Relaxed structures: amorphous Hf65Zr22Al7Sc6 oxide

A learned potential made each cell by melting and quenching, and DFT then relaxed it at 0 K.

A cell of the glass, with its volume free (Al2Hf22O66Sc2Zr8), relaxed in r2SCAN+rVV10:
100
Lattice="10.712 0 0 0 10.712 0 0 0 10.712" pbc="T T T"
O 7.652 9.556 0.011
O 7.718 4.289 0.099
Zr 0.457 1.256 0.284
O 1.485 3.04 0.338
O 10.264 5.141 0.265
O 7.579 7.043 0.58
Hf 3.36 7.885 0.649
O 1.721 6.493 0.66
O 9.721 10.588 0.809
O 4.666 6.352 0.929
Hf 6.019 10.4 0.887
O 10.027 7.632 1.001
Hf 3.35 2.232 1.089
O 5.573 3.223 1.116
O 4.133 0.246 1.154
Hf 7.672 2.791 1.527
Zr 1.272 4.651 1.618
O 1.815 8.984 1.559
Hf 8.627 5.702 1.681
Hf 8.643 8.894 1.726
O 1.688 0.998 1.864
O 3.249 4.056 1.885
O 6.773 1.176 2.43
Zr 5.05 4.848 2.522
O 7.051 4.77 2.485
O 4.033 8.497 2.482
O 6.698 9.284 2.483
O 9.156 3.477 2.649
Zr 0.755 7.573 2.564
Hf 2.91 10.294 2.72
O 10.423 5.685 2.827
O 2.17 6.064 2.978
O 3.729 1.633 3.109
O 8.27 7.227 3.104
O 1.051 3.345 3.254
O 10.115 9.094 3.273
O 4.724 6.387 3.951
Hf 5.502 8.401 3.96
Zr 5.634 1.323 4.11
O 5.242 3.432 4.056
O 4.432 10.187 4.18
Hf 2.273 2.267 4.427
Hf 10.221 4.11 4.396
O 1.652 8.115 4.402
O 1.887 0.102 4.557
Hf 2.782 6.443 4.794
Al 8.327 6.966 4.835
O 3.006 4.12 5.141
Sc 0.155 9.291 5.118
O 8.661 5.281 5.184
O 6.577 10.52 5.297
O 0.841 5.456 5.442
O 6.759 7.538 5.436
O 9.193 2.74 5.562
O 3.926 1.541 5.674
O 4.245 8.19 5.689
O 6.518 2.294 5.76
O 0.895 2.754 5.836
O 9.402 7.931 5.91
Hf 3.356 10.095 6.024
Hf 4.681 3.444 6.134
Sc 7.695 3.872 6.323
O 5.915 4.98 6.429
O 10.451 10.467 6.643
O 3.255 6.051 6.784
Hf 5.373 6.837 6.901
Hf 10.222 1.712 7.035
Hf 1.61 4.488 7.042
O 2.051 8.715 7.043
Hf 6.611 0.591 7.087
O 2.096 0.57 7.26
O 3.129 3.297 7.608
O 4.677 10.542 7.555
O 8.342 1.526 7.838
Hf 8.689 8.06 7.792
O 5.5 2.28 7.951
O 0.033 3.491 8.11
Al 2.667 7.301 8.087
O 7.741 9.855 8.097
O 6.909 7.226 8.202
O 7.656 3.975 8.308
Zr 3.56 1.463 8.394
O 1.429 6.016 8.468
Hf 1.148 9.948 8.5
O 4.354 7.445 8.59
O 9.406 6.267 8.725
O 10.506 0.749 9.011
O 10.194 8.74 8.97
O 5.403 5.188 9.348
Zr 9.29 4.196 9.398
O 2.024 8.311 9.571
Hf 8.55 0.371 9.703
Hf 5.992 3.415 9.694
O 2.157 0.506 9.833
Zr 0.253 6.982 9.917
O 4.108 2.505 10
Hf 5.969 6.975 10.086
O 6.851 1.309 10.431
O 9.295 2.313 10.664
O 5.086 8.785 10.666

A cell of the glass, with its volume free (Al2Hf22O64Sc2Zr7), relaxed in r2SCAN+rVV10:
97
Lattice="10.5449 0 0 0 10.5449 0 0 0 10.5449" pbc="T T T"
Al 9.023 4.474 0.19
O 6.74 6.514 0.273
O 4.729 8.538 0.325
O 6.761 10.327 0.308
O 2.438 1.638 0.419
Hf 6.403 1.849 0.4
O 2.06 6.685 0.409
O 9.641 1.199 0.478
O 9.896 6.041 0.627
O 7.415 3.805 0.666
O 4.92 3.055 1.063
Zr 5.668 5.063 1.185
Hf 10.04 8.097 1.171
Hf 6.611 8.424 1.235
O 2.491 9.568 1.23
O 10.189 3.587 1.371
Hf 1.048 5.241 1.566
O 4.527 0.546 1.685
Sc 3.282 7.715 1.68
O 9.423 9.857 2.136
Hf 2.405 0.768 2.234
O 7.218 1.554 2.256
O 5.402 7.121 2.294
O 1.019 7.534 2.386
O 8.384 7.564 2.422
Hf 9.282 1.603 2.454
O 2.128 3.967 2.784
O 0.746 1.712 3.015
O 4.639 4.94 3.021
O 6.595 9.574 3.013
O 10.533 5.401 3.33
Hf 5.592 0.863 3.417
O 3.279 7.263 3.743
O 3.432 1.579 3.801
O 9.02 3.165 3.911
Zr 8.411 9.273 3.94
O 2.017 9.907 3.881
O 7.097 5.233 3.976
Hf 0.517 3.575 4.071
Hf 8.855 6.252 4.062
O 5.766 2.751 4.204
Hf 5.335 6.535 4.245
O 9.095 0.639 4.276
Zr 3.777 3.688 4.284
Hf 1.506 8.047 4.374
O 9.978 7.974 4.588
O 7.324 7.567 4.882
Zr 7.358 3.539 5.225
O 5.502 0.205 5.261
O 2 4.294 5.288
Hf 2.188 0.699 5.413
O 4.722 5.031 5.642
O 0.702 2.135 5.697
O 9.524 5.355 5.738
O 5.066 7.762 5.878
O 8.08 9.865 6.028
O 3.478 2.267 6.242
Hf 9.502 0.817 6.282
O 2.035 8.02 6.316
O 0.642 10.195 6.306
O 8.806 2.663 6.676
Hf 6.907 8.396 6.73
O 3.305 10.38 6.728
O 6.379 2.406 6.815
O 7.13 4.815 6.857
Hf 5.056 0.984 7.028
Hf 1.858 3.293 7.119
Zr 3.776 8.446 7.245
Hf 9.736 5.989 7.585
Hf 5.217 5.242 7.662
O 8.579 7.681 7.762
O 5.577 9.641 7.797
O 0.819 4.822 7.914
O 3.665 6.635 8.129
O 3.365 4.158 8.221
O 6.213 6.979 8.179
Zr 0.713 9.197 8.218
O 9.541 10.54 8.168
Hf 7.716 3.33 8.314
O 1.446 1.92 8.457
O 0.642 7.191 8.463
O 2.619 9.307 8.935
O 5.829 3.884 9.037
O 8.449 5.413 9.081
Hf 2.187 5.837 9.153
O 7.517 1.54 9.27
Al 7.585 6.969 9.317
O 4.65 1.399 9.379
O 9.498 3.342 9.376
Hf 8.665 10.404 9.948
Hf 3.647 3.187 10.067
O 0.005 9.298 10.148
Sc 0.508 2.421 10.171
O 8.223 8.359 10.342
Zr 3.844 10.217 10.326
O 1.755 4.144 10.386
O 4.097 5.22 10.532

A cell of the glass, with its volume free (Al2Hf22O66Sc2Zr8), relaxed in r2SCAN+rVV10:
100
Lattice="10.5803 0 0 0 10.5803 0 0 0 10.5803" pbc="T T T"
Zr 2.042 10.413 0.151
Hf 1.628 7.003 0.277
Hf 1.625 3.57 0.544
O 5.795 5.489 0.6
O 8.281 7.722 0.608
O 2.797 8.551 0.711
Zr 9.611 9.286 0.656
O 10.257 2.881 0.902
Hf 5.626 0.13 1.151
O 9.127 0.61 1.34
O 1.991 1.652 1.256
Hf 9.301 6.093 1.362
O 0.807 5.302 1.549
O 0.156 7.604 1.621
O 5.546 8.422 1.633
O 0.737 9.968 1.73
O 3.728 10.489 1.714
O 3.054 6.566 2.011
O 3.108 3.774 2.086
O 5.062 1.975 2.199
Hf 4.542 5.241 2.209
Al 9.359 3.022 2.366
O 7.728 2.381 2.469
O 6.856 10.397 2.631
O 9.094 4.672 2.742
Zr 3.686 8.561 2.785
O 8.951 9.123 2.801
Hf 3.13 1.598 2.876
O 7.987 6.734 3.011
Hf 6.838 8.384 3.327
Hf 8.637 0.519 3.36
O 5.969 4.618 3.427
Zr 1.637 5.891 3.513
Zr 0.42 8.937 3.49
O 5.1 6.959 3.641
O 10.025 2.049 3.67
Zr 6.188 2.665 3.75
O 2.29 10.325 3.849
O 2.173 7.81 3.973
O 5.012 9.481 4.066
O 10.426 7.047 4.183
O 3.407 5.008 4.376
O 0.367 4.693 4.482
Hf 8.963 5.683 4.521
O 2.038 2.276 4.569
O 4.469 1.619 4.727
O 10.031 10.243 4.729
O 7.217 1.269 4.903
O 8.54 3.724 5.185
O 7.253 9.101 5.218
Hf 0.049 3.005 5.404
Hf 5.255 5.755 5.354
O 7.298 6.27 5.632
O 5.734 3.671 5.716
Hf 5.741 10.506 5.673
Hf 2.206 0.267 5.793
Hf 3.429 3.31 5.782
O 3.865 9.907 6.401
O 0.565 1.275 6.568
O 1.619 3.78 6.62
Zr 7.559 2.804 6.732
O 5.138 7.318 6.707
Sc 9.799 10.306 6.7
O 1.147 9.324 6.784
O 3.941 4.997 6.882
Hf 7.251 7.804 7.003
O 3.053 1.755 7.137
O 10.028 6.123 7.09
O 8.333 0.938 7.206
O 9.738 3.236 7.339
O 9.138 8.578 7.416
O 5.905 1.538 7.451
O 6.154 9.512 7.576
Hf 0.379 7.721 7.974
Hf 3.995 8.711 8.013
Hf 1.181 2.505 8.176
O 7.468 4.239 8.194
O 2.457 7.304 8.262
Hf 9.471 4.927 8.608
Sc 4.322 1.854 8.794
Hf 3.953 5.575 8.77
O 7.298 6.925 8.756
Zr 7.187 0.389 8.887
O 5.023 3.884 9.146
O 3.578 10.354 9.222
O 0.486 3.978 9.369
O 4.72 7.343 9.376
O 2.699 2.718 9.541
O 0.576 1.098 9.6
O 8.964 10.364 9.601
O 8.173 2.244 9.702
O 10.482 6.509 9.661
O 0.706 8.866 9.828
Hf 6.813 3.732 10.042
O 5.842 1.539 10.209
O 2.67 5.314 10.241
O 6.415 9.559 10.194
Al 9.607 1.504 10.443
O 8.425 4.929 10.525
Hf 6.417 7.465 10.477

A cell of the glass, with its volume free (Al4Hf22O67Sc2Zr7), relaxed in r2SCAN+rVV10:
102
Lattice="10.6365 0 0 0 10.6365 0 0 0 10.6365" pbc="T T T"
O 5.775 7.354 0
O 7.493 4.72 0.336
O 3.049 6.277 0.316
Zr 9.185 6.258 0.405
O 2.228 0.022 0.487
O 0.275 1.852 0.698
O 8.069 8.272 0.729
O 10.143 10.16 0.842
O 5.672 1.687 0.865
Al 8.4 3.333 1.011
Zr 3.713 4.458 1.026
Zr 2.092 8.016 1.054
O 9.873 4.301 1.187
O 0.255 6.939 1.233
Sc 3.642 1.303 1.267
O 1.729 4.424 1.318
Zr 5.817 8.882 1.611
Al 8.796 9.545 1.694
Al 0.846 0.359 1.789
O 3.981 8.161 1.918
O 7.322 10.394 2.21
O 4.989 5.412 2.367
O 8.371 6.152 2.397
O 7.457 3.131 2.476
O 1.417 9.317 2.495
O 4.25 2.917 2.571
O 4.638 10.585 2.679
O 2.109 1.208 2.809
Hf 0.535 5.216 2.777
Zr 6.207 1.43 2.939
Hf 6.844 4.976 2.987
O 2.131 6.672 3.022
O 6.289 7.507 3.151
O 9.48 9.024 3.245
O 10.187 0.944 3.358
Hf 4.235 6.993 3.602
O 1.939 4.008 3.844
O 9.995 3.851 3.896
O 10.289 6.596 4.011
Hf 8.371 7.503 4.049
Hf 0.989 8.145 4.134
Hf 0.844 2.332 4.203
Hf 3.243 0.058 4.363
O 3.148 8.498 4.429
O 7.461 1.175 4.622
Hf 3.823 3.384 4.551
O 6.065 3.901 4.639
O 4.969 1.551 4.668
Zr 9.063 10.577 4.76
O 7.637 5.775 4.91
O 7.411 9.188 4.897
O 4.013 5.44 4.958
O 1.195 10.015 5.069
O 2.569 1.853 5.208
O 5.294 7.416 5.643
Hf 9.248 4.113 5.777
O 9.597 8.318 5.773
O 4.347 9.979 5.9
O 0.208 2.82 6.09
Hf 5.794 5.474 6.109
O 1.462 7.55 6.082
Hf 6.346 2.112 6.267
O 10 0.395 6.549
O 8.159 2.71 6.518
Hf 3.393 8.085 6.503
Hf 6.152 9.329 6.459
O 4.622 3.465 6.668
O 10.286 5.5 6.729
Hf 0.436 9.271 7.003
O 7.714 5.099 7.258
O 6.442 0.467 7.378
Al 0.465 1.688 7.443
Hf 8.95 6.893 7.433
O 7.621 8.398 7.521
O 2.393 9.48 7.474
O 3.044 6.577 7.805
O 2.213 1.658 7.972
Sc 1.141 5.933 8.013
O 5.558 5.986 8.029
O 5.082 8.533 8.147
O 10.528 7.736 8.296
O 6.205 2.856 8.564
Hf 3.692 2.976 8.57
O 2.057 4.207 8.654
O 0.52 10.56 8.728
O 10.327 2.452 8.838
Hf 6.715 4.744 9.103
O 4.324 1.062 9.228
Hf 2.652 10.525 9.151
O 8.07 6.646 9.299
Hf 4.203 6.933 9.419
Hf 7.016 8.527 9.47
O 8.056 10.358 9.464
O 10.509 5.366 9.598
Hf 6.417 1.079 9.722
Hf 9.738 0.813 9.946
O 4.72 4.613 9.853
O 2.886 8.529 9.863
Zr 0.809 3.606 10.291
O 8.158 2.04 10.525
O 5.787 9.878 10.474
O 2.973 2.783 10.597

A cell of the glass, with its volume free (Al2Hf22O64Sc2Zr7), relaxed in r2SCAN+rVV10:
97
Lattice="10.6566 0 0 0 10.6566 0 0 0 10.6566" pbc="T T T"
O 6.292 3.733 0.004
O 1.128 0.048 0.137
O 4.711 0.466 0.095
O 8.062 7.028 0.09
Hf 1.964 8.589 0.245
O 8.836 3.994 0.363
Hf 2.392 5.232 0.434
O 10.648 8.373 0.716
O 6.914 1.277 0.796
O 5.358 6.427 0.778
Hf 4.937 2.495 0.867
O 8.407 9.828 0.856
Hf 7.076 5.424 0.967
Hf 6.077 9.854 1.178
O 2.797 1.8 1.26
O 3.715 4.196 1.495
O 10.11 1.563 1.641
O 2.679 7.014 1.635
O 0.922 5.137 1.824
Zr 8.941 7.892 1.877
O 2.397 9.684 1.945
Hf 10.004 3.66 1.986
Hf 1.284 0.822 2.162
O 8.592 5.903 2.311
O 6.97 8.213 2.295
Sc 8.333 0.879 2.381
O 4.701 8.921 2.489
Hf 4.724 6.703 2.649
O 8.222 2.896 2.761
O 4.935 2.511 2.885
O 6.231 5.207 2.866
O 6.433 0.248 2.975
O 1.084 2.803 3.136
Hf 3.085 3.308 3.318
Hf 1.31 6.575 3.265
O 10.432 7.805 3.417
O 8.758 9.799 3.517
O 9.803 4.482 3.809
O 3.454 5.374 3.792
O 0.919 10.364 3.823
Zr 3.066 9.593 3.952
O 3.154 1.171 4.093
Hf 7.728 4.454 4.109
Hf 6.556 9.132 4.073
O 2.58 7.708 4.359
Al 10.262 9.34 4.35
Hf 5.345 1.322 4.491
O 5.459 7.373 4.47
O 6.651 2.897 4.865
O 4.85 9.998 4.869
O 1.072 5.602 4.954
Zr 0.375 3.664 5.19
O 2.499 3.55 5.278
O 7.043 0.409 5.621
O 7.583 8.323 5.574
O 7.217 5.724 5.728
O 8.817 3.66 5.93
Hf 2.914 5.754 5.868
O 0.563 1.804 6.001
O 10.067 9.236 6.055
O 4.565 2.153 6.162
O 2.452 9.932 6.191
Sc 2.523 1.302 6.276
Hf 5.979 7.327 6.461
Zr 7.433 2.198 6.644
O 3.989 7.322 6.824
Hf 8.353 9.758 6.79
O 9.033 0.989 7.067
O 1.533 6.785 7.061
O 0.437 4.097 7.26
O 6.147 9.162 7.439
O 3.487 4.652 7.454
Zr 8.093 5.108 7.469
O 6.375 3.85 7.587
Zr 2.281 8.582 7.625
Hf 10.44 2.202 7.884
Hf 4.58 3.125 7.941
O 3.905 0.978 8.117
O 6.84 6.638 8.225
O 1.548 1.521 8.396
O 8.671 3.283 8.369
O 9.501 6.161 8.393
Hf 0.696 5.652 8.514
O 6.59 1.345 8.56
O 8.564 9.083 8.724
Hf 5.35 10.394 8.752
O 0.756 8.982 8.92
Al 7.388 7.874 9.374
O 3.265 9.464 9.371
O 9.562 1.195 9.614
O 3.809 2.866 9.816
O 2.077 6.786 9.758
Hf 2.749 1.006 9.901
O 1.113 4.279 9.937
O 6.146 8.967 10.048
Zr 7.936 2.432 10.087
Hf 9.924 9.901 10.054

A cell of the glass, with its volume free (Al2Hf22O66Sc2Zr8), relaxed in r2SCAN+rVV10:
100
Lattice="10.645 0 0 0 10.645 0 0 0 10.645" pbc="T T T"
Hf 8.342 9.371 0.039
O 6.804 3.897 0.128
Al 0.702 5.966 0.105
O 4.602 7.101 0.194
Zr 2.867 8.293 0.168
Hf 1.805 2.745 0.409
O 6.999 7.943 0.477
O 6.861 0.12 0.59
O 0.464 4.219 0.659
O 9.801 6.677 0.793
O 3.449 4.046 0.896
O 4.504 9.698 0.894
O 1.954 6.526 1.257
O 5.581 2.184 1.401
O 8.524 2.317 1.632
O 1.727 9.123 1.695
O 9.348 9.629 1.653
O 0.846 1.774 1.855
O 8.428 4.803 1.909
Hf 5.726 7.549 2.004
O 5.739 5.541 2.164
Zr 5.436 0.312 2.333
Hf 6.69 3.665 2.382
Sc 10.042 3.281 2.544
O 3.367 0.918 2.612
Zr 3.664 5.14 2.681
O 3.821 7.28 2.722
Hf 9.209 6.45 2.804
Hf 1.547 0.092 3.02
Hf 1.451 7.462 3.025
O 7.506 7.535 3.217
O 7.208 0.065 3.299
O 0.292 5.512 3.262
O 4.93 3.733 3.605
O 2.409 3.754 3.581
O 10.243 8.056 3.577
O 5.307 9.057 3.581
Zr 8.86 9.677 3.557
O 7.755 3.101 3.909
O 10.31 0.304 4.108
Hf 3.634 2.202 4.249
O 2.198 9.037 4.194
O 2.473 6.277 4.341
O 5.261 1.006 4.359
O 10.341 3.199 4.589
O 8.672 5.647 4.627
O 1.88 1.24 4.687
Zr 3.866 7.949 4.832
Sc 1.316 4.675 5.032
Al 6.04 10.145 4.976
O 5.39 6.429 5.183
O 7.58 9.104 5.233
Hf 7.374 7.022 5.465
Hf 8.333 3.88 5.578
Hf 0.175 1.471 5.803
O 4.456 9.578 5.96
O 3.857 2.191 6.246
O 6.428 3.203 6.162
O 3.296 4.797 6.305
O 6.799 0.248 6.562
Hf 5.315 4.88 6.618
O 9.089 7.698 6.579
O 1.28 3.027 6.721
O 7.331 5.361 6.679
O 3.053 7.566 6.776
O 9.424 2.86 6.949
O 9.686 0.111 7.001
O 0.75 5.625 6.954
Zr 5.633 1.711 7.153
O 6.598 7.877 7.246
O 1.664 0.58 7.271
Hf 8.022 9.409 7.299
O 0.966 8.85 7.476
Hf 2.983 9.497 7.504
Hf 2.727 5.874 7.882
Zr 10.497 7.289 7.862
Hf 2.75 2.274 7.983
O 4.141 0.547 8.132
O 4.672 3.404 8.273
Zr 0.019 3.741 8.329
O 4.75 5.967 8.275
Hf 0.251 10.513 8.712
O 2.11 4.109 8.974
O 4.242 8.819 9.021
O 9.464 8.791 9.007
O 6.819 9.518 9.05
O 10.204 5.596 9.228
Hf 5.947 7.417 9.185
O 6.206 1.68 9.256
O 0.868 1.96 9.296
O 7.439 6.154 9.303
O 1.698 6.929 9.441
O 9.015 3.357 9.556
O 1.948 9.778 9.605
O 9.203 0.503 9.844
Hf 5.194 10.53 9.805
O 3.472 1.841 10.135
Hf 4.915 3.286 10.303
Hf 7.919 1.897 10.496
Hf 8.543 5.139 10.469
